Relaxed structures from a DFT study of interstitial H at the Σ9 (221)[1-10] symmetric tilt grain boundary in CsCl-type RuAl

They can include metastable forms and reference structures, such as a clean host or a free molecule. Learned potentials proposed many of the starting structures, and made any amorphous part.

A periodic cell (Al72HRu72), relaxed in r2SCAN with the first 21 atoms held:
145
Lattice="6.328 6.328 0 -6.328 6.328 0 0 0 24.4298" pbc="T T T"
Al 0 2.816 0
Ru -2.109 4.213 0
Ru 2.109 4.213 0
Al -4.219 5.723 0
Al 0 5.723 0
Al 4.219 5.723 0
Al -2.109 9.144 0
Al 2.109 9.144 0
Ru 0 10.541 0
Ru -4.219 7.875 1.265
Ru 0 7.875 1.265
Ru 4.219 7.875 1.265
Al -2.109 6.27 1.67
Al 2.109 6.27 1.67
Al 0 12.598 1.67
Al -2.109 6.27 22.76
Al 2.109 6.27 22.76
Al 0 12.598 22.76
Ru -4.219 7.875 23.165
Ru 0 7.875 23.165
Ru 4.219 7.875 23.165
Ru -4.22 4.907 2.186
Ru -0.002 4.907 2.186
Ru 4.216 4.907 2.186
Al -2.112 3.625 2.648
Al 2.108 3.625 2.647
Al -0.002 9.952 2.646
Ru -0.002 2.12 2.934
Ru -2.112 8.448 2.936
Ru 2.107 8.448 2.937
Al -4.222 7.014 3.678
Al -0.004 7.012 3.677
Al 4.214 7.014 3.678
Ru -2.114 5.64 4.161
Ru 2.104 5.64 4.161
Ru -0.004 11.97 4.153
Al -0.006 4.198 4.64
Al -2.115 10.525 4.64
Al 2.104 10.525 4.641
Ru -2.114 2.822 5.086
Ru 2.101 2.824 5.085
Ru -0.007 9.147 5.082
Al -0.006 1.45 5.545
Al -2.116 7.78 5.55
Al 2.103 7.78 5.55
Ru -4.222 6.336 6.101
Ru -0.007 6.334 6.101
Ru 4.208 6.336 6.1
Al -0.007 11.223 6.627
Al -2.118 4.888 6.656
Al 2.102 4.889 6.658
Ru -0.008 3.516 7.113
Ru -2.119 9.846 7.111
Ru 2.103 9.844 7.112
Al -2.121 2.141 7.568
Al 2.103 2.142 7.564
Al -0.009 8.467 7.563
Ru -0.011 0.701 8.038
Ru -2.117 7.028 8.046
Ru 2.097 7.032 8.05
Al -0.011 5.645 8.524
Al -4.228 5.655 8.53
Al 4.205 5.66 8.526
Ru -0.016 10.565 9.171
Ru -2.115 4.214 9.264
Ru 2.089 4.213 9.268
Al -0.015 2.696 9.557
Al -2.104 9.054 9.556
Al 2.076 9.064 9.561
Ru -0.013 7.745 10.029
Ru -4.225 7.761 10.021
Ru 4.196 7.766 10.036
Al -0.012 0.037 10.524
Al -2.114 6.395 10.54
Al 2.087 6.402 10.541
Ru -0.002 4.766 10.939
Ru 4.144 4.804 10.942
Ru -4.182 4.812 10.956
Al -0.035 9.857 11.703
Ru -0.006 2.119 12.213
Al -2.125 3.505 12.225
Al -4.224 6.949 12.213
Al -0.03 6.9 12.217
Al 4.221 6.933 12.22
Ru 2.065 8.449 12.236
Ru -2.104 8.453 12.22
Al 2.106 3.514 12.319
H 0.852 8.96 13.419
Ru -4.225 4.789 13.486
Ru -0.011 4.773 13.487
Ru 4.265 4.77 13.474
Al 0.005 0.059 13.889
Al 2.13 6.349 13.894
Al -2.124 6.38 13.883
Ru -4.214 7.749 14.406
Ru 0.012 7.733 14.418
Ru 4.22 7.752 14.407
Al 0.009 2.703 14.875
Al -2.101 9.034 14.873
Al 2.152 9.043 14.941
Ru -2.095 4.215 15.169
Ru 2.122 4.204 15.179
Ru 0.013 10.544 15.187
Al -4.202 5.645 15.906
Al 0.02 5.628 15.912
Al 4.225 5.639 15.893
Ru 0.007 0.685 16.383
Ru -2.09 7.018 16.378
Ru 2.122 7.012 16.394
Al -2.098 2.134 16.87
Al 2.119 2.128 16.866
Al 0.011 8.462 16.874
Ru 0.008 3.503 17.316
Ru -2.102 9.835 17.315
Ru 2.118 9.843 17.335
Al -2.097 4.882 17.776
Al 2.117 4.873 17.78
Al 0.004 11.208 17.779
Ru -4.211 6.325 18.33
Ru 0.009 6.325 18.331
Ru 4.224 6.325 18.326
Al 0.006 1.443 18.881
Al -2.102 7.771 18.879
Al 2.116 7.772 18.887
Ru -2.103 2.814 19.346
Ru 2.116 2.812 19.345
Ru 0.006 9.142 19.347
Al 0.006 4.188 19.79
Al -2.105 10.518 19.789
Al 2.115 10.519 19.799
Ru -2.104 5.635 20.27
Ru 2.114 5.633 20.27
Ru 0.003 11.963 20.271
Al -4.214 7.008 20.753
Al 0.005 7.008 20.754
Al 4.223 7.008 20.752
Ru 0.003 2.116 21.495
Ru -2.106 8.444 21.495
Ru 2.113 8.444 21.497
Al -2.106 3.623 21.783
Al 2.112 3.621 21.782
Al 0.002 9.95 21.783
Ru -4.217 4.904 22.246
Ru 0.002 4.904 22.244
Ru 4.221 4.904 22.244

A periodic cell (Al72HRu72), relaxed in r2SCAN with the first 21 atoms held:
145
Lattice="6.328 6.328 0 -6.328 6.328 0 0 0 24.4298" pbc="T T T"
Al 0 2.816 0
Ru -2.109 4.213 0
Ru 2.109 4.213 0
Al -4.219 5.723 0
Al 0 5.723 0
Al 4.219 5.723 0
Al -2.109 9.144 0
Al 2.109 9.144 0
Ru 0 10.541 0
Ru -4.219 7.875 1.265
Ru 0 7.875 1.265
Ru 4.219 7.875 1.265
Al -2.109 6.27 1.67
Al 2.109 6.27 1.67
Al 0 12.598 1.67
Al -2.109 6.27 22.76
Al 2.109 6.27 22.76
Al 0 12.598 22.76
Ru -4.219 7.875 23.165
Ru 0 7.875 23.165
Ru 4.219 7.875 23.165
Ru -4.219 4.905 2.186
Ru -0.001 4.905 2.185
Ru 4.219 4.905 2.186
Al -2.109 3.623 2.647
Al 2.109 3.623 2.645
Al 0 9.951 2.647
Ru 0 2.117 2.935
Ru -2.109 8.445 2.935
Ru 2.11 8.445 2.934
Al -4.22 7.008 3.675
Al -0.002 7.009 3.679
Al 4.219 7.01 3.679
Ru -2.111 5.636 4.16
Ru 2.108 5.637 4.154
Ru -0.002 11.963 4.16
Al -0.002 4.194 4.637
Al -2.111 10.52 4.64
Al 2.107 10.517 4.639
Ru -2.112 2.817 5.084
Ru 2.107 2.814 5.079
Ru -0.002 9.144 5.085
Al -0.003 1.445 5.549
Al 2.107 7.771 5.547
Al -2.112 7.773 5.552
Ru -4.221 6.324 6.096
Ru -0.005 6.328 6.103
Ru 4.219 6.328 6.103
Al 2.106 4.887 6.629
Al -2.112 4.881 6.654
Al -0.004 11.205 6.654
Ru -0.004 3.511 7.105
Ru -2.112 9.838 7.112
Ru 2.106 9.834 7.114
Al 2.107 2.124 7.549
Al -2.113 2.136 7.563
Al -0.006 8.464 7.565
Ru -0.006 0.686 8.045
Ru 2.106 7.019 8.045
Ru -2.112 7.015 8.051
Al -4.228 5.627 8.514
Al -0.004 5.645 8.537
Al 4.219 5.648 8.538
Ru 2.109 4.224 9.188
Ru -2.116 4.216 9.262
Ru -0.009 10.54 9.266
Al -0.029 2.71 9.527
Al -2.117 9.038 9.556
Al 2.105 9.037 9.562
Ru -4.223 7.726 10.018
Ru 0 7.756 10.023
Ru 4.212 7.755 10.025
H 1.752 3.05 10.422
Al 2.106 6.367 10.527
Al -0.016 0.048 10.553
Al -2.093 6.377 10.558
Ru -4.217 4.79 10.943
Ru -0.004 4.78 10.96
Ru 4.222 4.779 10.961
Ru 0.015 2.124 12.214
Al -2.115 3.507 12.186
Al -4.215 6.93 12.216
Al 0 6.939 12.214
Al 4.216 6.941 12.215
Ru 2.109 8.434 12.216
Ru -2.119 8.453 12.216
Al 0.008 9.836 12.184
Al 2.12 3.508 12.704
Ru -4.216 4.779 13.484
Ru -0.05 4.802 13.489
Ru 4.273 4.806 13.488
Al 0.01 0.071 13.887
Al -2.115 6.399 13.887
Al 2.111 6.366 13.904
Ru -4.217 7.742 14.411
Ru -0.002 7.76 14.406
Ru 4.226 7.762 14.405
Al 0.021 2.725 14.875
Al 2.111 9.032 14.867
Al -2.124 9.054 14.875
Ru -2.11 4.215 15.163
Ru 2.112 4.235 15.25
Ru 0.006 10.543 15.162
Al -4.216 5.64 15.905
Al 0.002 5.657 15.907
Al 4.221 5.657 15.907
Ru 0.004 0.699 16.384
Ru -2.109 7.027 16.384
Ru 2.112 7.032 16.39
Al -2.105 2.142 16.865
Al 2.111 2.141 16.869
Al -0.001 8.47 16.865
Ru 0 3.518 17.32
Ru -2.106 9.846 17.32
Ru 2.111 9.844 17.316
Al -2.107 4.887 17.774
Al 2.111 4.895 17.799
Al 0.001 11.214 17.774
Ru -4.217 6.333 18.328
Ru -0.002 6.336 18.332
Ru 4.224 6.336 18.332
Al 0.002 1.452 18.881
Al -2.108 7.78 18.881
Al 2.111 7.777 18.885
Ru -2.11 2.821 19.345
Ru 2.111 2.818 19.348
Ru 0.003 9.149 19.345
Al 0.001 4.196 19.791
Al -2.108 10.524 19.791
Al 2.11 10.525 19.79
Ru -2.109 5.639 20.269
Ru 2.11 5.64 20.276
Ru 0 11.967 20.269
Al -4.218 7.011 20.752
Al 0 7.014 20.754
Al 4.22 7.014 20.754
Ru 0.001 2.119 21.495
Ru -2.109 8.446 21.495
Ru 2.11 8.448 21.497
Al -2.108 3.624 21.782
Al 2.11 3.624 21.783
Al 0 9.952 21.782
Ru -4.218 4.906 22.243
Ru 0 4.906 22.244
Ru 4.219 4.906 22.244

A periodic cell (Al72HRu72), relaxed in r2SCAN with the first 21 atoms held:
145
Lattice="6.328 6.328 0 -6.328 6.328 0 0 0 24.4298" pbc="T T T"
Al 0 2.816 0
Ru -2.109 4.213 0
Ru 2.109 4.213 0
Al -4.219 5.723 0
Al 0 5.723 0
Al 4.219 5.723 0
Al -2.109 9.144 0
Al 2.109 9.144 0
Ru 0 10.541 0
Ru -4.219 7.875 1.265
Ru 0 7.875 1.265
Ru 4.219 7.875 1.265
Al -2.109 6.27 1.67
Al 2.109 6.27 1.67
Al 0 12.598 1.67
Al -2.109 6.27 22.76
Al 2.109 6.27 22.76
Al 0 12.598 22.76
Ru -4.219 7.875 23.165
Ru 0 7.875 23.165
Ru 4.219 7.875 23.165
Ru -4.217 4.907 2.186
Ru 0.001 4.907 2.186
Ru 4.221 4.906 2.185
Al -2.106 3.625 2.647
Al 2.112 3.624 2.645
Al 0.003 9.952 2.647
Ru 0.004 2.119 2.935
Ru -2.105 8.447 2.935
Ru 2.113 8.448 2.933
Al -4.215 7.011 3.677
Al 0.002 7.012 3.681
Al 4.223 7.013 3.676
Ru -2.106 5.639 4.16
Ru 2.112 5.64 4.152
Ru 0.003 11.966 4.16
Al 0.003 4.198 4.64
Al -2.106 10.523 4.638
Al 2.112 10.523 4.639
Ru -2.107 2.82 5.083
Ru 2.112 2.818 5.08
Ru 0.004 9.149 5.085
Al 0.004 1.45 5.548
Al -2.106 7.778 5.547
Al 2.112 7.778 5.54
Ru -4.216 6.329 6.101
Ru 0.001 6.333 6.109
Ru 4.226 6.335 6.098
Al 2.113 4.894 6.626
Al -2.105 4.882 6.653
Al 0.003 11.214 6.656
Ru 0.005 3.513 7.11
Ru -2.106 9.844 7.109
Ru 2.111 9.843 7.113
Al -2.103 2.141 7.563
Al 2.117 2.127 7.556
Al -0.001 8.473 7.566
Ru 0.002 0.698 8.047
Ru -2.099 7.016 8.041
Ru 2.109 7.033 8.029
Al -4.216 5.646 8.528
Al 0.004 5.639 8.549
Al 4.227 5.661 8.525
Ru 2.145 4.216 9.166
Ru -2.11 4.213 9.256
Ru -0.003 10.545 9.27
Al 0.021 2.726 9.558
Al -2.122 9.03 9.551
Al 2.109 9.047 9.555
Ru -4.219 7.731 10.012
Ru -0.004 7.761 10.025
Ru 4.229 7.77 10.025
Al -0.006 0.059 10.549
Al -2.104 6.38 10.541
Al 2.117 6.428 10.487
H 1.754 4.523 10.86
Ru -4.216 4.784 10.948
Ru 4.242 4.774 10.941
Ru 0.014 4.775 10.989
Ru -0.005 2.107 12.226
Al -2.118 3.501 12.158
Al -4.222 6.937 12.209
Al 0 6.939 12.218
Al 4.204 6.927 12.213
Ru 2.105 8.429 12.216
Ru -2.12 8.456 12.211
Al 0.006 9.841 12.212
Al 2.092 3.434 12.696
Ru -4.219 4.778 13.481
Ru -0.068 4.795 13.519
Ru 4.249 4.789 13.479
Al -0.004 0.055 13.886
Al -2.123 6.402 13.887
Al 2.106 6.364 13.909
Ru -4.225 7.724 14.416
Ru -0.007 7.751 14.41
Ru 4.215 7.751 14.408
Al 0.012 2.704 14.881
Al -2.131 9.046 14.874
Al 2.104 9.029 14.867
Ru -2.113 4.209 15.156
Ru 2.096 4.225 15.235
Ru -0.001 10.534 15.164
Al -4.223 5.628 15.908
Al 4.212 5.646 15.9
Al -0.003 5.657 15.921
Ru -0.004 0.687 16.387
Ru -2.117 7.022 16.386
Ru 2.108 7.027 16.393
Al -2.109 2.137 16.866
Al 2.103 2.135 16.869
Al -0.007 8.463 16.868
Ru -0.006 3.512 17.32
Ru -2.114 9.839 17.318
Ru 2.106 9.836 17.317
Al -2.113 4.881 17.775
Al 2.105 4.888 17.797
Al -0.005 11.206 17.776
Ru -4.222 6.327 18.329
Ru -0.007 6.331 18.338
Ru 4.218 6.329 18.329
Al -0.003 1.447 18.881
Al -2.113 7.776 18.882
Al 2.106 7.774 18.887
Ru -2.114 2.817 19.345
Ru 2.106 2.814 19.348
Ru -0.002 9.145 19.346
Al -0.003 4.191 19.792
Al -2.113 10.52 19.79
Al 2.106 10.521 19.79
Ru -2.112 5.636 20.27
Ru 2.106 5.637 20.275
Ru -0.003 11.964 20.27
Al -4.222 7.009 20.753
Al -0.004 7.012 20.756
Al 4.216 7.011 20.753
Ru -0.002 2.117 21.495
Ru -2.112 8.445 21.495
Ru 2.107 8.446 21.497
Al -2.111 3.623 21.782
Al 2.107 3.623 21.783
Al -0.003 9.951 21.782
Ru -4.22 4.904 22.244
Ru -0.002 4.905 22.244
Ru 4.217 4.905 22.244

A periodic cell (Al72HRu72), relaxed in r2SCAN with the first 21 atoms held:
145
Lattice="6.328 6.328 0 -6.328 6.328 0 0 0 24.4298" pbc="T T T"
Al 0 2.816 0
Ru -2.109 4.213 0
Ru 2.109 4.213 0
Al -4.219 5.723 0
Al 0 5.723 0
Al 4.219 5.723 0
Al -2.109 9.144 0
Al 2.109 9.144 0
Ru 0 10.541 0
Ru -4.219 7.875 1.265
Ru 0 7.875 1.265
Ru 4.219 7.875 1.265
Al -2.109 6.27 1.67
Al 2.109 6.27 1.67
Al 0 12.598 1.67
Al -2.109 6.27 22.76
Al 2.109 6.27 22.76
Al 0 12.598 22.76
Ru -4.219 7.875 23.165
Ru 0 7.875 23.165
Ru 4.219 7.875 23.165
Ru -4.218 4.907 2.186
Ru 0 4.906 2.186
Ru 4.219 4.906 2.186
Al -2.109 3.624 2.647
Al 2.11 3.623 2.648
Al 0.001 9.952 2.648
Ru 0 2.119 2.936
Ru -2.108 8.447 2.936
Ru 2.109 8.446 2.934
Al -4.219 7.012 3.678
Al -0.001 7.011 3.678
Al 4.219 7.012 3.678
Ru -2.11 5.638 4.16
Ru 2.108 5.638 4.158
Ru 0 11.966 4.16
Al -0.001 4.195 4.641
Al -2.111 10.523 4.64
Al 2.109 10.523 4.639
Ru -2.11 2.82 5.085
Ru 2.108 2.818 5.086
Ru 0 9.147 5.085
Al -0.002 1.45 5.548
Al -2.111 7.776 5.549
Al 2.108 7.777 5.543
Ru -4.22 6.329 6.102
Ru -0.003 6.332 6.102
Ru 4.217 6.331 6.102
Al 2.106 4.883 6.649
Al -2.11 4.885 6.657
Al -0.003 11.211 6.653
Ru -0.003 3.513 7.114
Ru -2.113 9.839 7.111
Ru 2.11 9.841 7.112
Al -2.11 2.139 7.562
Al 2.105 2.135 7.564
Al -0.004 8.467 7.564
Ru -0.002 0.693 8.042
Ru -2.113 7.024 8.048
Ru 2.104 7.026 8.032
Al -4.219 5.649 8.531
Al 4.211 5.647 8.525
Al -0.009 5.652 8.529
Ru 2.088 4.211 9.236
Ru -2.111 4.213 9.265
Ru -0.004 10.543 9.252
Al -0.006 2.707 9.555
Al -2.119 9.042 9.556
Al 2.105 9.038 9.556
Ru -4.219 7.756 10.029
Ru -0.009 7.76 10.025
Ru 4.216 7.754 10.019
Al 0.003 0.061 10.534
Al -2.107 6.382 10.545
Al 2.103 6.399 10.501
Ru -4.225 4.78 10.945
Ru 0.017 4.78 10.946
Ru 4.242 4.787 10.92
Ru -0.009 2.116 12.216
Al 2.106 3.446 12.181
Al -2.112 3.534 12.214
H 3.108 5.211 12.213
Al -4.221 6.92 12.216
Al 0.023 6.924 12.215
Al 4.235 6.956 12.216
Ru -2.099 8.431 12.216
Ru 2.114 8.442 12.215
Al -0.001 9.837 12.217
Ru -4.227 4.78 13.484
Ru 0.02 4.777 13.485
Ru 4.236 4.786 13.513
Al 0.003 0.061 13.896
Al -2.106 6.381 13.886
Al 2.103 6.402 13.93
Ru -4.219 7.758 14.402
Ru -0.009 7.761 14.405
Ru 4.215 7.755 14.412
Al -0.006 2.706 14.876
Al -2.117 9.04 14.876
Al 2.105 9.04 14.875
Ru -2.109 4.213 15.164
Ru 2.088 4.212 15.189
Ru -0.006 10.545 15.179
Al -4.219 5.65 15.898
Al 4.211 5.649 15.906
Al -0.009 5.652 15.901
Ru -0.001 0.694 16.39
Ru -2.113 7.024 16.384
Ru 2.104 7.027 16.398
Al -2.111 2.14 16.868
Al 2.105 2.136 16.867
Al -0.005 8.468 16.866
Ru -0.004 3.515 17.316
Ru -2.114 9.841 17.32
Ru 2.109 9.843 17.318
Al -2.111 4.884 17.773
Al 2.105 4.883 17.78
Al -0.003 11.21 17.778
Ru -4.221 6.329 18.328
Ru -0.004 6.332 18.328
Ru 4.217 6.331 18.328
Al -0.002 1.45 18.883
Al -2.112 7.776 18.882
Al 2.108 7.778 18.888
Ru -2.11 2.819 19.345
Ru 2.108 2.818 19.344
Ru -0.001 9.146 19.344
Al -0.002 4.194 19.79
Al -2.111 10.522 19.791
Al 2.108 10.522 19.791
Ru -2.111 5.637 20.269
Ru 2.107 5.637 20.271
Ru -0.002 11.965 20.269
Al -4.22 7.012 20.752
Al -0.002 7.011 20.752
Al 4.217 7.012 20.752
Ru -0.002 2.118 21.495
Ru -2.11 8.446 21.494
Ru 2.107 8.446 21.496
Al -2.111 3.624 21.782
Al 2.108 3.623 21.782
Al -0.001 9.952 21.782
Ru -4.219 4.906 22.244
Ru -0.001 4.906 22.243
Ru 4.218 4.906 22.244

A periodic cell (Al72HRu72), relaxed in r2SCAN with the first 21 atoms held:
145
Lattice="6.328 6.328 0 -6.328 6.328 0 0 0 24.4298" pbc="T T T"
Al 0 2.816 0
Ru -2.109 4.213 0
Ru 2.109 4.213 0
Al -4.219 5.723 0
Al 0 5.723 0
Al 4.219 5.723 0
Al -2.109 9.144 0
Al 2.109 9.144 0
Ru 0 10.541 0
Ru -4.219 7.875 1.265
Ru 0 7.875 1.265
Ru 4.219 7.875 1.265
Al -2.109 6.27 1.67
Al 2.109 6.27 1.67
Al 0 12.598 1.67
Al -2.109 6.27 22.76
Al 2.109 6.27 22.76
Al 0 12.598 22.76
Ru -4.219 7.875 23.165
Ru 0 7.875 23.165
Ru 4.219 7.875 23.165
Ru -4.216 4.907 2.186
Ru 0.002 4.907 2.186
Ru 4.221 4.906 2.184
Al -2.106 3.624 2.646
Al 2.114 3.626 2.644
Al 0.004 9.953 2.645
Ru 0.007 2.12 2.931
Ru -2.104 8.446 2.932
Ru 2.112 8.448 2.932
Al -4.213 7.012 3.677
Al 0.004 7.011 3.677
Al 4.224 7.014 3.669
Ru -2.105 5.638 4.158
Ru 2.113 5.639 4.157
Ru 0.005 11.967 4.157
Al 0.005 4.195 4.639
Al -2.104 10.523 4.633
Al 2.114 10.521 4.638
Ru -2.103 2.818 5.081
Ru 2.115 2.821 5.08
Ru 0.005 9.147 5.08
Al 0.007 1.453 5.541
Al -2.104 7.777 5.543
Al 2.114 7.779 5.541
Ru -4.212 6.328 6.1
Ru 0.005 6.331 6.101
Ru 4.224 6.335 6.085
Al -2.102 4.879 6.649
Al 0.009 11.211 6.646
Al 2.114 4.886 6.65
Ru 0.007 3.513 7.114
Ru -2.102 9.842 7.102
Ru 2.118 9.839 7.113
Al -2.102 2.138 7.561
Al 2.118 2.135 7.55
Al 0.003 8.469 7.559
Ru 0.011 0.696 8.03
Ru -2.1 7.015 8.036
Ru 2.106 7.032 8.034
Al -4.207 5.64 8.528
Al 0.004 5.65 8.533
Al 4.213 5.669 8.483
Ru 2.114 4.215 9.239
Ru 0.006 10.548 9.248
Ru -2.093 4.213 9.251
Al -2.113 9.027 9.532
Al 0.009 2.707 9.556
Al 2.119 9.043 9.559
Ru -4.207 7.737 10
Ru 0.001 7.764 10.021
Ru 4.223 7.751 10.018
Al 0.019 0.077 10.524
Al -2.097 6.368 10.539
Al 2.115 6.391 10.517
Ru 0.052 4.775 10.948
Ru 4.296 4.821 10.855
Ru -4.227 4.782 10.95
Al -2.118 3.514 12.094
H 3.59 3.786 12.087
Ru -0.022 2.1 12.209
Al -4.231 6.932 12.204
Al 0.007 6.931 12.209
Al 4.213 6.921 12.213
Ru -2.133 8.446 12.204
Ru 2.112 8.424 12.217
Al 0.018 9.826 12.264
Al 1.969 3.436 12.797
Ru -4.214 4.775 13.488
Ru -0.09 4.8 13.485
Ru 4.257 4.801 13.485
Al -0.005 0.05 13.891
Al 2.094 6.344 13.912
Al -2.128 6.4 13.888
Ru -4.232 7.721 14.415
Ru 4.209 7.748 14.41
Ru -0.017 7.753 14.403
Al 0.001 2.716 14.88
Al 2.093 9.021 14.869
Al -2.139 9.054 14.89
Ru -2.131 4.203 15.159
Ru -0.001 10.534 15.182
Ru 2.091 4.222 15.277
Al -4.232 5.627 15.915
Al -0.012 5.648 15.907
Al 4.208 5.642 15.897
Ru -0.009 0.691 16.391
Ru -2.121 7.019 16.386
Ru 2.098 7.021 16.396
Al -2.117 2.134 16.866
Al 2.099 2.13 16.875
Al -0.013 8.461 16.867
Ru -0.013 3.509 17.325
Ru -2.118 9.837 17.329
Ru 2.101 9.833 17.323
Al -2.118 4.878 17.775
Al 2.1 4.888 17.81
Al -0.009 11.206 17.78
Ru -4.226 6.325 18.334
Ru -0.013 6.328 18.334
Ru 4.215 6.329 18.328
Al -0.008 1.446 18.885
Al -2.117 7.773 18.883
Al 2.102 7.769 18.889
Ru -2.119 2.815 19.347
Ru -0.004 9.142 19.348
Ru 2.101 2.811 19.352
Al -0.007 4.19 19.794
Al -2.116 10.519 19.794
Al 2.103 10.518 19.794
Ru -2.116 5.634 20.27
Ru 2.103 5.635 20.279
Ru -0.006 11.962 20.272
Al -4.224 7.007 20.756
Al -0.007 7.009 20.755
Al 4.214 7.009 20.753
Ru -0.004 2.116 21.496
Ru -2.114 8.444 21.495
Ru 2.105 8.445 21.498
Al -2.113 3.622 21.784
Al 2.105 3.622 21.786
Al -0.004 9.95 21.784
Ru -4.221 4.903 22.246
Ru -0.003 4.904 22.246
Ru 4.216 4.904 22.245

A periodic cell (Al72HRu72), relaxed in r2SCAN with the first 21 atoms held:
145
Lattice="6.328 6.328 0 -6.328 6.328 0 0 0 24.4298" pbc="T T T"
Al 0 2.816 0
Ru -2.109 4.213 0
Ru 2.109 4.213 0
Al -4.219 5.723 0
Al 0 5.723 0
Al 4.219 5.723 0
Al -2.109 9.144 0
Al 2.109 9.144 0
Ru 0 10.541 0
Ru -4.219 7.875 1.265
Ru 0 7.875 1.265
Ru 4.219 7.875 1.265
Al -2.109 6.27 1.67
Al 2.109 6.27 1.67
Al 0 12.598 1.67
Al -2.109 6.27 22.76
Al 2.109 6.27 22.76
Al 0 12.598 22.76
Ru -4.219 7.875 23.165
Ru 0 7.875 23.165
Ru 4.219 7.875 23.165
Ru -4.219 4.907 2.186
Ru 0 4.906 2.186
Ru 4.219 4.906 2.186
Al -2.109 3.624 2.646
Al 2.11 3.624 2.648
Al 0.001 9.952 2.647
Ru 0.001 2.119 2.936
Ru -2.109 8.448 2.934
Ru 2.111 8.447 2.936
Al -4.219 7.013 3.677
Al 0.001 7.013 3.676
Al 4.219 7.011 3.678
Ru -2.11 5.641 4.154
Ru 2.109 5.639 4.16
Ru -0.001 11.967 4.16
Al -0.001 4.196 4.639
Al -2.11 10.524 4.641
Al 2.109 10.523 4.639
Ru -2.11 2.818 5.082
Ru 2.11 2.821 5.085
Ru -0.003 9.149 5.085
Al -0.001 1.451 5.549
Al -2.11 7.776 5.546
Al 2.109 7.779 5.549
Ru -4.223 6.334 6.099
Ru 0.002 6.334 6.099
Ru 4.218 6.331 6.102
Al -2.11 4.894 6.63
Al 2.108 4.885 6.655
Al -0.001 11.213 6.656
Ru 0 3.515 7.111
Ru -2.11 9.841 7.114
Ru 2.107 9.843 7.111
Al -2.111 2.139 7.56
Al 2.105 2.139 7.564
Al 0.002 8.467 7.565
Ru -0.003 0.697 8.047
Ru -2.111 7.03 8.041
Ru 2.11 7.025 8.047
Al 4.216 5.638 8.525
Al -4.221 5.655 8.523
Al -0.002 5.656 8.524
Ru -2.112 4.232 9.18
Ru 2.11 4.212 9.266
Ru -0.007 10.54 9.266
Al -0.021 2.723 9.556
Al -2.112 9.03 9.564
Al 2.124 9.052 9.556
Ru 4.217 7.739 10.018
Ru -4.226 7.76 10.025
Ru 0.002 7.758 10.025
Al -0.01 0.069 10.543
Al -2.11 6.364 10.526
Al 2.116 6.396 10.543
Ru -4.27 4.804 10.942
Ru 0.051 4.8 10.942
Ru 4.22 4.778 10.947
Al -2.119 3.505 11.726
Ru -0.016 2.123 12.216
Al 2.116 3.505 12.24
Al -4.218 6.939 12.216
Al -0.001 6.938 12.217
Al 4.213 6.929 12.214
Ru -2.11 8.432 12.215
Ru 2.119 8.452 12.214
Al -0.009 9.834 12.241
Ru -4.222 4.777 13.47
Ru 0.006 4.779 13.471
Ru 4.22 4.788 13.488
Al 0.016 0.049 13.877
Al -2.106 6.366 13.903
Al 2.093 6.377 13.872
H -1.761 3.051 14.009
Ru 4.223 7.726 14.412
Ru -4.212 7.754 14.405
Ru 0 7.756 14.407
Al 0.028 2.709 14.905
Al -2.107 9.036 14.869
Al 2.116 9.036 14.876
Ru -2.11 4.225 15.243
Ru 2.115 4.217 15.166
Ru 0.008 10.541 15.162
Al -4.219 5.647 15.893
Al 0.003 5.645 15.893
Al 4.226 5.627 15.915
Ru 0.006 0.686 16.386
Ru -2.106 7.018 16.386
Ru 2.111 7.014 16.381
Al -2.107 2.124 16.881
Al 2.113 2.136 16.866
Al 0.006 8.464 16.865
Ru 0.003 3.511 17.326
Ru -2.107 9.835 17.316
Ru 2.112 9.838 17.319
Al -2.106 4.886 17.801
Al 2.112 4.88 17.775
Al 0.004 11.204 17.776
Ru -4.219 6.327 18.328
Ru 0.005 6.328 18.327
Ru 4.221 6.324 18.334
Al 0.002 1.445 18.882
Al -2.108 7.771 18.883
Al 2.112 7.773 18.878
Ru 2.112 2.815 19.345
Ru 0.001 9.142 19.345
Ru -2.107 2.812 19.351
Al 0.001 4.192 19.794
Al -2.108 10.516 19.791
Al 2.111 10.519 19.79
Ru -2.109 5.636 20.276
Ru 2.11 5.635 20.269
Ru 0.001 11.962 20.27
Al -4.219 7.009 20.751
Al 0.002 7.009 20.752
Al 4.22 7.008 20.755
Ru 0.002 2.116 21.496
Ru -2.109 8.445 21.495
Ru 2.11 8.444 21.495
Al -2.109 3.622 21.785
Al 2.11 3.623 21.782
Al 0 9.95 21.782
Ru -4.218 4.904 22.244
Ru 0.001 4.904 22.245
Ru 4.219 4.904 22.244
